Relaxed point defects in Sb3AsTe6 (P21/m)

Each is one defect in a periodic cell, named by the atoms that it adds and removes. Nearby atoms may have rearranged, and its site needn't be the most stable one. Unless it was free, the lattice is the bulk crystal's, which may come from another functional.

One Te vacancy (As6Sb18Te35, charge +2), relaxed in r2SCAN+rVV10:
59
Lattice="0 12.5865 0 -4.8011 0 12.2391 13.1784 0 -0.2433" pbc="T T T"
As 10.384 1.059 0.137
As 10.341 5.219 0.136
As 10.296 9.487 0.116
Te 12.099 11.592 0.623
Te 12.113 3.213 0.68
Te 4.963 5.228 0.746
Te 4.978 9.5 0.748
Te 11.949 7.362 0.803
Sb 7.143 3.099 1.612
Sb 6.887 7.351 1.554
Sb 7.121 11.591 1.625
Te 9.015 9.561 2.439
Te 9.224 1.081 2.498
Te 8.993 5.143 2.455
Te 2.314 1.066 2.996
Te 2.179 5.159 3.124
Te 2.207 9.542 3.106
Sb -0.472 1.057 3.561
Sb -0.625 5.242 3.677
Sb -0.594 9.471 3.668
Te 5.498 7.288 4.616
Te 5.534 3.104 4.667
Te 5.556 11.486 4.65
Sb 2.581 3.14 5.245
Sb 2.607 11.521 5.244
Sb 2.592 7.33 5.289
Te -0.549 3.143 5.629
Te -0.54 11.602 5.625
Te -0.572 7.395 5.655
Te 8.585 1.018 6.29
Te 8.875 5.174 6.299
Te 8.905 9.336 6.305
Sb 5.782 5.213 6.804
Sb 5.817 9.385 6.809
Sb 5.684 1.004 6.893
Te 2.846 5.252 7.425
Te 2.873 9.431 7.426
Te 2.588 1.055 7.698
Sb 8.943 3.101 8.306
Sb 8.989 7.265 8.317
Sb 8.978 11.484 8.273
Te 6.219 3.113 9.01
Te 6.267 7.288 9.031
Te 6.255 11.455 9.008
Te -0.68 3.2 9.355
Te -0.642 7.389 9.447
Te -0.696 11.596 9.371
Sb 1.265 1.127 10.295
Sb 1.376 5.288 10.347
Sb 1.383 9.52 10.334
Te 3.44 3.159 11.204
Te 3.418 7.391 11.227
Te -3.595 9.487 11.205
Te 3.451 11.624 11.23
Te -3.715 0.99 11.295
Te -3.586 5.134 11.476
As -1.859 3.093 11.733
As -1.965 11.558 11.71
As -1.831 7.439 11.787

One Te vacancy (As6Sb18Te35, charge +1, atomic moments summing to 0.5 μB), relaxed in r2SCAN+rVV10:
59
Lattice="0 12.5865 0 -4.8011 0 12.2391 13.1784 0 -0.2433" pbc="T T T"
As 10.337 5.169 0.211
As 10.348 9.446 0.213
As 10.172 1.005 0.516
Te 4.903 1.067 0.669
Te 12.073 7.381 0.729
Te 11.92 3.039 0.846
Te 5.073 5.178 0.802
Te 5.059 9.542 0.82
Te 11.97 11.666 0.763
Sb 7 3.141 1.549
Sb 6.989 11.569 1.563
Sb 7.131 7.364 1.698
Te 9.081 5.221 2.512
Te 9.094 9.507 2.536
Te 2.142 5.254 3.031
Te 2.1 1.043 3.06
Te 2.167 9.44 3.062
Sb -0.604 5.242 3.697
Sb -0.601 9.444 3.675
Sb -0.635 1.046 3.797
Te 5.527 3.149 4.563
Te 5.495 7.319 4.585
Te 5.501 11.506 4.581
Sb 2.626 3.145 5.206
Sb 2.58 7.338 5.222
Sb 2.599 11.515 5.243
Te -0.496 3.196 5.732
Te -0.569 7.375 5.68
Te -0.522 11.508 5.74
Te 8.941 0.956 6.194
Te 8.916 5.274 6.265
Te 8.914 9.412 6.281
Sb 5.837 1.031 6.741
Sb 5.829 5.233 6.782
Sb 5.816 9.431 6.774
Te 2.914 1.064 7.401
Te 2.894 5.23 7.427
Te 2.884 9.43 7.434
Sb 9.068 3.103 8.171
Sb 9.017 7.344 8.295
Sb 9.002 11.53 8.268
Te 6.351 3.112 8.936
Te 6.253 11.535 8.931
Te 6.273 7.323 8.959
Te -0.629 3.214 9.425
Te -0.667 7.38 9.534
Te -0.674 11.531 9.464
Sb 1.393 1.082 10.298
Sb 1.447 5.279 10.318
Sb 1.417 9.469 10.357
Te -3.717 5.194 11.128
Te -3.672 1.068 11.186
Te 3.46 3.172 11.189
Te 3.462 11.585 11.223
Te 3.48 7.377 11.28
Te -3.714 9.386 11.431
As -1.948 3.174 11.713
As -2.055 7.266 11.776
As -1.926 11.65 11.774

One Te vacancy (As6Sb18Te35, charge +2), relaxed in HSE06:
59
Lattice="0 12.5865 0 -4.8011 0 12.2391 13.1784 0 -0.2433" pbc="T T T"
As 10.41 1.048 0.107
As 10.351 5.207 0.119
As 10.32 9.479 0.111
Te 12.1 3.212 0.626
Te 12.072 11.581 0.584
Te 4.993 5.236 0.717
Te 5.004 9.483 0.721
Te 11.895 7.355 0.821
Sb 6.881 7.348 1.515
Sb 7.216 3.119 1.571
Sb 7.19 11.561 1.592
Te 9.221 1.072 2.419
Te 9.021 5.126 2.399
Te 9.029 9.557 2.394
Te 2.327 1.054 3.067
Te 2.23 5.114 3.178
Te 2.245 9.565 3.165
Sb -0.418 1.055 3.574
Sb -0.545 5.235 3.687
Sb -0.535 9.473 3.68
Te 5.516 3.116 4.707
Te 5.475 7.306 4.659
Te 5.536 11.502 4.685
Sb 2.64 11.5 5.25
Sb 2.616 3.153 5.261
Sb 2.626 7.32 5.315
Te -0.531 3.133 5.58
Te -0.556 7.374 5.609
Te -0.521 11.591 5.579
Te 8.497 1.029 6.314
Te 8.835 5.194 6.343
Te 8.863 9.357 6.348
Sb 5.752 5.224 6.803
Sb 5.778 9.4 6.804
Sb 5.648 1.017 6.918
Te 2.869 5.256 7.407
Te 2.89 9.409 7.404
Te 2.54 1.044 7.742
Sb 8.884 3.113 8.296
Sb 8.917 7.284 8.304
Sb 8.92 11.496 8.26
Te 6.19 3.134 8.988
Te 6.226 7.313 8.988
Te 6.231 11.462 8.986
Te -0.679 3.207 9.398
Te -0.694 11.585 9.41
Te -0.647 7.39 9.506
Sb 1.271 1.12 10.253
Sb 1.36 5.294 10.367
Sb 1.365 9.512 10.355
Te 3.421 3.168 11.191
Te 3.384 7.391 11.248
Te -3.555 9.498 11.201
Te 3.438 11.606 11.228
Te -3.677 0.997 11.328
Te -3.572 5.134 11.521
As -1.882 3.086 11.736
As -1.967 11.561 11.71
As -1.847 7.445 11.802

One Te vacancy (As6Sb18Te35), relaxed in HSE06:
59
Lattice="0 12.5865 0 -4.8011 0 12.2391 13.1784 0 -0.2433" pbc="T T T"
As 10.396 1.084 0.135
As 10.278 5.178 0.169
As 10.204 9.519 0.154
Te 12.085 3.239 0.59
Te 12.026 11.583 0.579
Te 4.989 5.172 0.724
Te 5.038 9.481 0.788
Te 11.736 7.385 0.939
Sb 7.161 3.085 1.607
Sb 6.815 7.311 1.568
Sb 7.141 11.612 1.629
Te 8.95 9.559 2.439
Te 9.234 1.06 2.464
Te 8.971 5.089 2.458
Te 2.389 1.076 3.039
Te 2.169 5.299 3.026
Te 2.178 9.474 3.038
Sb -0.374 1.095 3.561
Sb -0.524 5.29 3.706
Sb -0.521 9.486 3.716
Te 5.521 7.372 4.617
Te 5.58 3.206 4.651
Te 5.553 11.537 4.663
Sb 2.702 3.16 5.187
Sb 2.651 7.386 5.2
Sb 2.685 11.573 5.239
Te -0.42 3.125 5.582
Te -0.454 11.672 5.586
Te -0.493 7.401 5.656
Te 8.937 1.094 6.441
Te 8.849 9.443 6.359
Te 8.99 5.147 6.516
Sb 5.782 1.061 6.777
Sb 5.782 5.25 6.823
Sb 5.83 9.449 6.819
Te 2.91 1.084 7.359
Te 2.919 5.282 7.362
Te 2.871 9.465 7.382
Sb 8.907 11.501 8.279
Sb 8.883 3.128 8.47
Sb 8.958 7.231 8.499
Te 6.166 11.564 8.931
Te 6.11 3.171 8.96
Te 6.216 7.359 9.004
Te -0.8 3.163 9.327
Te -0.844 11.475 9.442
Te -0.705 7.413 9.58
Sb 0.753 1.098 10.432
Sb 1.391 5.278 10.4
Sb 1.372 9.478 10.389
Te 3.327 3.119 11.212
Te -3.764 5.486 11.227
Te 3.337 7.362 11.236
Te -3.727 9.402 11.264
Te 3.375 11.636 11.27
Te -3.569 0.878 11.407
As -1.344 2.365 11.733
As -2.048 7.381 11.832
As -2.044 11.346 11.772

One interstitial H atom (As6HSb18Te36, charge +1), loosely relaxed in r2SCAN+rVV10:
61
Lattice="0 -12.5867 0 -13.1552 0 0.2349 4.7847 0 -12.2627" pbc="T T T"
As 1.967 -3.372 -11.91
As 1.863 -7.351 -11.768
As 2.15 -11.518 -11.5
Te 4.036 -1.619 -11.5
Te -3.432 -11.483 -11.323
Te -3.517 -7.227 -11.279
Te 3.641 -5.402 -11.266
Te -3.449 -3.054 -11.267
Te 3.662 -9.375 -11.232
Sb -1.387 -9.336 -10.443
Sb -1.396 -5.146 -10.376
Sb -1.353 -0.996 -10.431
Te 0.759 -3.038 -9.576
Te 0.57 -11.345 -9.438
Te 0.603 -7.278 -9.442
Te -6.228 -11.612 -9.02
Te -6.333 -7.398 -8.975
Te -6.21 -3.276 -8.949
Sb -8.94 -11.635 -8.3
Sb -8.955 -3.261 -8.273
Sb -9.051 -7.393 -8.202
Te -2.83 -9.454 -7.417
Te -2.878 -5.286 -7.378
Te -2.835 -1.079 -7.407
Sb -5.762 -9.502 -6.815
Sb -5.758 -1.122 -6.805
Sb -5.807 -5.313 -6.75
Te -8.911 -9.599 -6.294
Te -8.885 -1.14 -6.291
Te -8.907 -5.309 -6.197
Te 0.56 -11.552 -5.727
Te 0.531 -7.296 -5.68
Te 0.534 -3.174 -5.711
Sb -2.56 -11.579 -5.221
Sb -2.594 -7.389 -5.196
Sb -2.588 -3.181 -5.222
Te -5.496 -11.608 -4.64
Te -5.537 -7.458 -4.583
Te -5.521 -3.193 -4.608
Sb 0.627 -9.475 -3.712
Sb 0.531 -5.267 -3.657
Sb 0.604 -1.068 -3.73
Te -2.106 -9.472 -3.006
Te -2.213 -5.274 -3.006
Te -2.132 -1.045 -3.036
Te -9.092 -9.435 -2.602
Te -9.103 -1.011 -2.548
Te -9.235 -5.113 -2.424
Sb -7.018 -11.514 -1.706
Sb -7.177 -7.271 -1.725
Sb -7.028 -3.088 -1.619
Te -5.13 -9.267 -0.88
Te -12.074 -11.445 -0.766
Te -12.057 -7.37 -0.753
Te -5.033 -5.234 -0.751
Te -4.963 -1.002 -0.788
Te -12.08 -2.95 -0.683
As -10.318 -9.463 -0.254
H -3.617 -10.81 -0.23
As -10.246 -0.87 -0.197
As -10.3 -5.452 -0.054

One interstitial H atom (As6HSb18Te36, charge -1), loosely relaxed in r2SCAN+rVV10:
61
Lattice="0 -12.5867 0 -13.1552 0 0.2349 4.7847 0 -12.2627" pbc="T T T"
As 1.908 -11.478 -11.78
As 1.831 -7.356 -11.802
As 1.91 -3.178 -11.822
Te -3.49 -11.595 -11.317
Te 3.633 -5.327 -11.317
Te -3.511 -3.1 -11.328
Te 3.646 -1.141 -11.31
Te 3.604 -9.455 -11.209
Te -3.462 -7.363 -11.227
H -6.179 -1.065 -10.883
Sb -1.386 -1.051 -10.464
Sb -1.425 -9.468 -10.388
Sb -1.406 -5.243 -10.403
Te 0.646 -11.559 -9.472
Te 0.596 -7.333 -9.452
Te 0.666 -3.145 -9.501
Te -6.287 -11.456 -8.974
Te -6.339 -7.328 -8.978
Te -6.23 -3.21 -8.972
Sb -9.05 -11.484 -8.369
Sb -9.019 -3.137 -8.437
Sb -9.077 -7.292 -8.268
Te -2.914 -9.415 -7.379
Te -2.89 -5.272 -7.38
Te -2.817 -1.036 -7.445
Sb -5.852 -9.413 -6.762
Sb -5.844 -5.226 -6.761
Sb -5.777 -1.033 -6.833
Te -8.94 -1.074 -6.449
Te -8.996 -9.466 -6.304
Te -8.961 -5.187 -6.296
Te 0.599 -11.532 -5.688
Te 0.513 -7.353 -5.687
Te 0.618 -3.175 -5.699
Sb -2.532 -11.55 -5.215
Sb -2.619 -7.347 -5.171
Sb -2.523 -3.154 -5.235
Te -5.468 -11.55 -4.624
Te -5.45 -3.109 -4.629
Te -5.555 -7.337 -4.539
Sb 0.63 -9.469 -3.677
Sb 0.63 -5.288 -3.691
Sb 0.737 -1.095 -3.667
Te -2.125 -9.47 -3
Te -2.127 -5.212 -3.012
Te -2.031 -1.05 -3.019
Te -8.745 -1.095 -2.943
Te -9.084 -9.488 -2.579
Te -9.088 -5.318 -2.556
Sb -7.092 -11.674 -1.754
Sb -7.091 -3.109 -1.727
Sb -7.008 -7.393 -1.59
Te -12.049 -11.53 -0.763
Te -4.964 -1.087 -0.833
Te -4.936 -9.474 -0.707
Te -12.073 -7.334 -0.714
Te -4.954 -5.312 -0.732
Te -12.078 -3.134 -0.696
As -10.32 -9.516 -0.253
As -10.323 -5.285 -0.232
As -10.358 -1.1 -0.051

One As vacancy (As5Sb18Te36), relaxed in r2SCAN+rVV10:
59
Lattice="0 -12.5867 0 -13.1552 0 0.2349 17.94 -12.5867 -12.4976" pbc="T T T"
As 15.284 -19.942 -11.941
As 15.284 -15.721 -11.941
Te 9.603 -19.89 -11.595
Te 9.603 -15.772 -11.595
Te 9.711 -24.124 -11.476
Te 3.766 -17.831 -11.136
Te 3.75 -21.872 -10.9
Te 3.75 -13.791 -10.9
Sb 11.741 -17.831 -10.725
Sb 11.916 -22.117 -10.643
Sb 11.916 -13.545 -10.643
Te 13.839 -11.538 -9.948
Te 13.835 -19.899 -9.752
Te 13.835 -15.764 -9.752
Te 6.788 -11.538 -9.185
Te 6.884 -19.91 -9.132
Te 6.884 -15.752 -9.132
Sb 4.123 -19.963 -8.475
Sb 4.123 -15.699 -8.475
Sb 4.054 -11.538 -8.443
Te 10.335 -17.831 -7.716
Te 10.269 -13.628 -7.688
Te 10.269 -9.447 -7.688
Sb 7.312 -17.831 -6.964
Sb 7.345 -13.629 -6.965
Sb 7.345 -9.446 -6.965
Te 4.272 -13.637 -6.432
Te 4.272 -9.439 -6.432
Te 4.418 -17.831 -6.335
Te 0.502 -11.538 -5.864
Te 0.573 -15.743 -5.791
Te 0.573 -7.333 -5.791
Sb -2.519 -15.746 -5.305
Sb -2.544 -11.538 -5.296
Sb -2.519 -7.33 -5.305
Te -5.433 -15.721 -4.573
Te -5.481 -11.538 -4.565
Te -5.433 -7.355 -4.573
Sb 0.678 -13.628 -3.805
Sb 0.678 -9.448 -3.805
Sb 0.702 -5.244 -3.74
Te -2.066 -13.643 -3.113
Te -2.066 -9.432 -3.113
Te -2.075 -5.244 -3.098
Te 4.02 -5.244 -2.824
Te -9.131 -13.609 -2.522
Te -9.131 -9.466 -2.522
Sb -7.026 -7.371 -1.652
Sb -7.026 -3.118 -1.652
Sb -7.066 -11.538 -1.585
Te 1.018 -7.398 -1.172
Te 1.018 -3.091 -1.172
Te 0.946 -11.538 -1.116
Te -4.984 -9.425 -0.801
Te -4.993 -5.244 -0.828
Te -4.984 -1.063 -0.801
As -10.491 -9.455 -0.283
As -10.491 -1.034 -0.283
As -10.218 -5.244 -0.21

One interstitial F atom (As6FSb18Te36, charge -1), loosely relaxed in r2SCAN+rVV10:
61
Lattice="0 -12.5867 0 -13.1552 0 0.2349 4.7847 0 -12.2627" pbc="T T T"
As 2.019 -11.461 -11.943
As 2.011 -3.129 -11.932
As 1.98 -7.305 -11.843
Te 3.762 -9.447 -11.397
Te 3.762 -5.315 -11.361
Te -3.418 -7.333 -11.282
Te 3.719 -1.074 -11.335
Te -3.366 -11.571 -11.173
Te -3.398 -3.117 -11.213
Sb -1.387 -9.427 -10.432
Sb -1.386 -5.249 -10.436
Sb -0.947 -1.038 -9.856
Te 0.85 -11.362 -9.593
Te 0.871 -3.29 -9.574
Te 0.731 -7.32 -9.522
Te -6.25 -7.342 -8.994
Te -6.244 -11.576 -8.939
Te -6.224 -3.09 -8.94
Sb -9.033 -11.512 -8.388
Sb -9.03 -7.301 -8.399
Sb -9.024 -3.1 -8.405
F -0.25 -1.005 -7.841
Te -2.914 -9.446 -7.371
Te -2.909 -5.231 -7.378
Te -3.159 -1.04 -7.308
Sb -5.857 -9.439 -6.79
Sb -5.853 -5.218 -6.796
Sb -5.957 -1.034 -6.678
Te -9.03 -9.435 -6.377
Te -9.031 -5.238 -6.382
Te -9.242 -1.047 -6.401
Te 0.424 -11.487 -5.76
Te 0.446 -3.183 -5.758
Te 0.491 -7.344 -5.744
Sb -2.67 -11.546 -5.177
Sb -2.607 -7.349 -5.194
Sb -2.654 -3.152 -5.192
Te -5.57 -7.337 -4.592
Te -5.572 -3.192 -4.552
Te -5.597 -11.489 -4.536
Sb 0.609 -1.068 -3.806
Sb 0.629 -9.476 -3.728
Sb 0.637 -5.268 -3.739
Te -2.106 -9.42 -2.99
Te -2.098 -5.25 -3
Te -2.093 -1.051 -2.997
Te -8.973 -9.533 -2.57
Te -8.99 -5.233 -2.588
Te -8.989 -1.079 -2.561
Sb -7.025 -7.363 -1.694
Sb -6.954 -11.628 -1.509
Sb -6.95 -3.113 -1.528
Te -4.933 -9.445 -0.768
Te -11.934 -7.331 -0.776
Te -4.92 -5.27 -0.76
Te -11.978 -3.117 -0.753
Te -11.974 -11.503 -0.741
Te -4.901 -1.085 -0.559
As -10.213 -5.258 -0.251
As -10.255 -1.1 -0.256
As -10.217 -9.502 -0.243

One interstitial F atom (As6FSb18Te36, charge +1), loosely relaxed in r2SCAN+rVV10:
61
Lattice="0 -12.5867 0 -13.1552 0 0.2349 4.7847 0 -12.2627" pbc="T T T"
As 1.873 -7.51 -11.988
As 1.858 -2.868 -12.015
As 1.974 -11.464 -11.817
Te 3.723 -9.44 -11.353
Te 3.707 -1.007 -11.351
Te -3.394 -7.292 -11.28
Te -3.391 -3.071 -11.295
Te -3.407 -11.441 -11.207
Sb -1.324 -0.97 -10.455
Sb -1.32 -9.369 -10.393
Sb -1.312 -5.18 -10.434
F -9.038 -5.157 -9.816
Te 0.801 -7.227 -9.599
Te 0.771 -3.087 -9.63
Te 0.727 -11.459 -9.5
Te -6.241 -11.48 -8.963
Te -6.215 -7.323 -8.971
Te -6.239 -3.082 -8.977
Sb -8.987 -11.457 -8.293
Sb -8.969 -7.237 -8.324
Sb -8.993 -3.126 -8.344
Te -2.796 -5.215 -7.46
Te -2.858 -9.404 -7.33
Te -2.826 -1.071 -7.323
Sb -5.731 -5.192 -6.828
Sb -5.853 -1.014 -6.76
Sb -5.841 -9.379 -6.74
Te -8.933 -9.348 -6.31
Te -8.847 -5.2 -6.296
Te -8.911 -1.012 -6.322
Te 0.53 -11.525 -5.675
Te 0.614 -7.326 -5.67
Te 0.576 -3.148 -5.698
Sb -2.55 -7.386 -5.253
Sb -2.549 -3.093 -5.255
Sb -2.594 -11.54 -5.122
Te -5.471 -7.285 -4.599
Te -5.499 -3.115 -4.62
Te -5.56 -11.503 -4.536
Sb 0.719 -5.272 -3.665
Sb 0.663 -1.072 -3.68
Sb 0.641 -9.469 -3.635
Te -2.132 -9.396 -3.004
Te -2.102 -1.065 -3.011
Te -2.032 -5.243 -2.795
Te -9.113 -9.419 -2.557
Te -9.047 -5.23 -2.55
Te -9.077 -1.047 -2.639
Sb -7.123 -11.526 -1.673
Sb -7.001 -7.331 -1.655
Sb -7.008 -3.129 -1.687
Te -4.989 -9.462 -0.784
Te -4.983 -5.232 -0.838
Te -4.98 -0.951 -0.832
Te -12.006 -11.494 -0.717
Te -12.007 -7.273 -0.714
Te -11.943 -3.039 -0.642
As -10.253 -9.479 -0.204
As -10.23 -5.235 -0.198
As -10.226 -1.024 -0.239
Te -1.239 -5.242 0.001

One interstitial F atom (As6FSb18Te36, charge -3), loosely relaxed in r2SCAN+rVV10:
61
Lattice="0 -12.5867 0 -13.1552 0 0.2349 4.7847 0 -12.2627" pbc="T T T"
As 1.989 -3.533 -11.893
As 1.842 -7.527 -11.712
As 2.021 -11.612 -11.639
Te -3.489 -11.727 -11.359
Te -3.563 -7.529 -11.351
Te -3.503 -3.258 -11.355
Te 3.591 -5.464 -11.265
Te 3.603 -9.494 -11.115
Te 3.931 -0.736 -10.779
Sb -1.448 -5.393 -10.492
Sb -1.328 -1.202 -10.469
Sb -1.468 -9.586 -10.41
Te 0.643 -3.429 -9.663
Te 0.569 -11.635 -9.443
Te 0.511 -7.497 -9.429
Te -6.286 -11.217 -8.995
Te -6.466 -7.171 -8.992
Te -6.439 -2.984 -9.032
Sb -8.996 -11.333 -8.222
Sb -9.507 -2.574 -8.183
Sb -9.12 -7.086 -8.008
F 2.022 -1.48 -7.789
Te -2.802 -9.428 -7.472
Te -2.817 -5.239 -7.483
Te -2.582 -1.024 -7.492
Sb -5.667 -0.947 -6.989
Sb -5.886 -4.991 -6.905
Sb -5.808 -9.25 -6.721
Te -8.525 -0.794 -6.153
Te -8.738 -9.197 -6.058
Te -8.81 -4.99 -6.11
Te 0.719 -11.536 -5.703
Te 0.649 -7.372 -5.686
Te 0.668 -3.274 -5.694
Sb -2.468 -11.502 -5.275
Sb -2.54 -7.299 -5.258
Sb -2.462 -3.139 -5.339
Te -5.425 -2.942 -4.75
Te -5.406 -11.429 -4.654
Te -5.437 -7.128 -4.563
Sb 0.745 -9.483 -3.685
Sb 0.73 -1.107 -3.722
Sb 0.654 -5.269 -3.639
Te -2.05 -9.442 -3.069
Te -2.141 -5.247 -3.08
Te -2.029 -1.058 -3.087
Te -9.082 -9.566 -2.533
Te -9.176 -5.366 -2.507
Te -9.11 -1.181 -2.536
Sb -6.966 -11.634 -1.69
Sb -6.996 -7.407 -1.688
Sb -7.091 -3.242 -1.692
Te -12.072 -11.667 -0.909
Te -4.961 -1.191 -0.864
Te -5.003 -9.57 -0.801
Te -12.083 -7.458 -0.757
Te -4.944 -5.389 -0.817
Te -12.197 -3.268 -0.831
As -10.402 -1.075 -0.253
As -10.257 -9.48 -0.203
As -10.473 -5.308 -0.201

One interstitial Na atom (As6NaSb18Te36, charge +1), loosely relaxed in r2SCAN+rVV10:
61
Lattice="0 -12.5867 0 -13.1552 0 0.2349 4.7847 0 -12.2627" pbc="T T T"
As 1.927 -11.505 -11.861
As 1.933 -3.119 -11.884
As 1.876 -7.316 -11.806
Te -3.461 -11.517 -11.31
Te 3.653 -9.481 -11.317
Te -3.482 -7.317 -11.291
Te 3.644 -5.291 -11.337
Te -3.454 -3.127 -11.311
Te 3.648 -1.08 -11.343
Sb -1.401 -1.024 -10.462
Sb -1.446 -9.37 -10.418
Sb -1.446 -5.262 -10.429
Te 0.634 -11.436 -9.567
Te 0.649 -3.181 -9.592
Te 0.622 -7.305 -9.484
Te -6.212 -11.533 -9.04
Te -6.287 -7.361 -9.031
Te -6.2 -3.18 -9.04
Sb -8.944 -11.492 -8.376
Sb -8.932 -3.171 -8.362
Sb -9.022 -7.329 -8.323
Na 1.393 -1.024 -7.522
Te -2.851 -9.443 -7.388
Te -2.843 -5.248 -7.396
Te -2.78 -1.038 -7.391
Sb -5.703 -1.051 -6.868
Sb -5.8 -9.433 -6.822
Sb -5.787 -5.258 -6.826
Te -8.931 -9.466 -6.336
Te -8.918 -5.255 -6.323
Te -8.825 -1.079 -6.339
Te 0.492 -11.452 -5.583
Te 0.562 -7.326 -5.64
Te 0.519 -3.193 -5.581
Sb -2.621 -11.535 -5.173
Sb -2.595 -7.351 -5.205
Sb -2.599 -3.167 -5.185
Te -5.565 -11.563 -4.652
Te -5.547 -3.155 -4.655
Te -5.541 -7.354 -4.628
Sb 0.589 -9.39 -3.573
Sb 0.596 -5.346 -3.557
Sb 0.572 -1.073 -3.603
Te -2.18 -9.425 -2.982
Te -2.176 -5.253 -2.992
Te -2.188 -1.052 -2.995
Te -9.114 -9.477 -2.566
Te -9.124 -5.269 -2.562
Te -9.116 -1.074 -2.572
Sb -7.054 -11.553 -1.683
Sb -7.064 -7.358 -1.676
Sb -7.056 -3.166 -1.687
Te -5.009 -9.439 -0.773
Te -4.998 -5.27 -0.778
Te -4.986 -1.061 -0.806
Te -12.067 -11.497 -0.68
Te -12.086 -7.289 -0.681
Te -12.082 -3.087 -0.681
As -10.32 -9.49 -0.221
As -10.334 -5.238 -0.22
As -10.309 -1.069 -0.217

One interstitial Na atom (As6NaSb18Te36, charge -1), relaxed in r2SCAN+rVV10:
61
Lattice="0 -12.5867 0 -13.1552 0 0.2349 4.7847 0 -12.2627" pbc="T T T"
As 1.916 -11.749 -11.8
As 2.052 -7.334 -11.782
As 1.876 -3.207 -11.814
Te -3.501 -11.481 -11.365
Te -3.495 -7.301 -11.397
Te -3.469 -3.105 -11.388
Te 3.623 -5.198 -11.191
Te 3.589 -1.087 -11.185
Te 3.786 -9.233 -10.995
Sb -1.415 -9.472 -10.497
Sb -1.446 -5.211 -10.5
Sb -1.486 -0.982 -10.5
Te 0.599 -7.354 -9.591
Te 0.562 -3.073 -9.556
Te 0.613 -11.538 -9.548
Te -6.33 -11.501 -9.103
Te -6.19 -7.283 -9.054
Te -6.247 -3.098 -9.072
Sb -9.063 -11.499 -8.361
Sb -8.935 -7.414 -8.421
Sb -8.932 -3.08 -8.2
Na 1.705 -5.271 -7.658
Te -2.716 -5.295 -7.502
Te -2.795 -1.056 -7.452
Te -2.809 -9.466 -7.442
Sb -5.75 -9.435 -6.859
Sb -5.684 -5.221 -6.898
Sb -5.743 -1.009 -6.858
Te -8.865 -9.418 -6.353
Te -8.823 -0.964 -6.269
Te -8.653 -5.141 -6.183
Te 0.635 -11.54 -5.665
Te 0.584 -7.423 -5.69
Te 0.571 -3.132 -5.727
Sb -2.5 -11.552 -5.261
Sb -2.486 -3.159 -5.252
Sb -2.502 -7.366 -5.239
Te -5.455 -11.502 -4.68
Te -5.469 -7.315 -4.696
Te -5.445 -3.085 -4.669
Sb 0.724 -5.273 -3.752
Sb 0.731 -9.554 -3.581
Sb 0.691 -0.995 -3.578
Te -2.045 -5.267 -3.055
Te -2.111 -1.106 -3.073
Te -2.063 -9.469 -3.029
Te -9.086 -9.333 -2.562
Te -9.03 -5.159 -2.598
Te -9.094 -0.999 -2.601
Sb -7.069 -11.449 -1.717
Sb -6.964 -7.251 -1.714
Sb -6.956 -3.052 -1.739
Te -12.21 -11.648 -0.975
Te -4.943 -5.173 -0.851
Te -4.963 -9.409 -0.822
Te -12.026 -7.233 -0.838
Te -12.054 -3.126 -0.848
Te -4.918 -0.971 -0.791
As -10.318 -9.159 -0.263
As -10.246 -5.121 -0.277
As -10.412 -1.019 -0.313

One interstitial Cl atom (As6ClSb18Te36, charge -1), loosely relaxed in r2SCAN+rVV10:
61
Lattice="0 -12.5867 0 -13.1552 0 0.2349 4.7847 0 -12.2627" pbc="T T T"
As 1.922 -7.339 -11.782
As 1.911 -3.126 -11.824
As 1.879 -11.499 -11.75
Te -3.591 -7.303 -11.406
Te -3.452 -11.545 -11.336
Te 3.656 -5.309 -11.295
Te -3.46 -3.143 -11.328
Te 3.618 -9.505 -11.24
Te 3.577 -1.06 -11.231
Sb -1.433 -9.374 -10.482
Sb -1.396 -5.247 -10.491
Sb -1.366 -1.031 -10.423
Te 0.557 -3.249 -9.577
Te 0.483 -11.352 -9.512
Te 0.633 -7.318 -9.484
Te -6.351 -3.167 -9.065
Te -6.31 -11.513 -9.045
Te -6.272 -7.348 -9.022
Sb -8.991 -7.311 -8.291
Sb -8.975 -11.587 -8.115
Sb -9.02 -3.023 -8.124
Cl 1.798 -1 -7.663
Te -2.805 -9.437 -7.474
Te -2.82 -5.235 -7.498
Te -2.505 -1.035 -7.49
Sb -5.753 -5.227 -6.855
Sb -5.55 -1.049 -6.933
Sb -5.746 -9.442 -6.834
Te -8.819 -9.397 -6.231
Te -8.825 -5.277 -6.249
Te -8.354 -1.044 -6.117
Te 0.629 -7.341 -5.676
Te 0.703 -11.393 -5.633
Te 0.712 -3.291 -5.643
Sb -2.429 -11.523 -5.28
Sb -2.532 -7.341 -5.284
Sb -2.435 -3.177 -5.295
Te -5.389 -11.59 -4.71
Te -5.46 -7.34 -4.672
Te -5.379 -3.116 -4.711
Sb 0.736 -1.083 -3.739
Sb 0.615 -9.409 -3.606
Sb 0.614 -5.311 -3.624
Te -2.189 -9.426 -3.075
Te -2.18 -5.238 -3.076
Te -2.03 -1.054 -3.104
Te -9.173 -5.236 -2.556
Te -9.15 -9.482 -2.533
Te -9.123 -1.077 -2.542
Sb -7.028 -11.566 -1.682
Sb -7.114 -7.346 -1.711
Sb -7.038 -3.154 -1.683
Te -4.959 -1.079 -0.86
Te -12.1 -11.537 -0.775
Te -5.018 -9.419 -0.843
Te -4.992 -5.275 -0.846
Te -12.119 -3.094 -0.811
Te -12.102 -7.328 -0.603
As -10.353 -9.492 -0.183
As -10.35 -5.287 -0.19
As -10.398 -1.09 -0.226
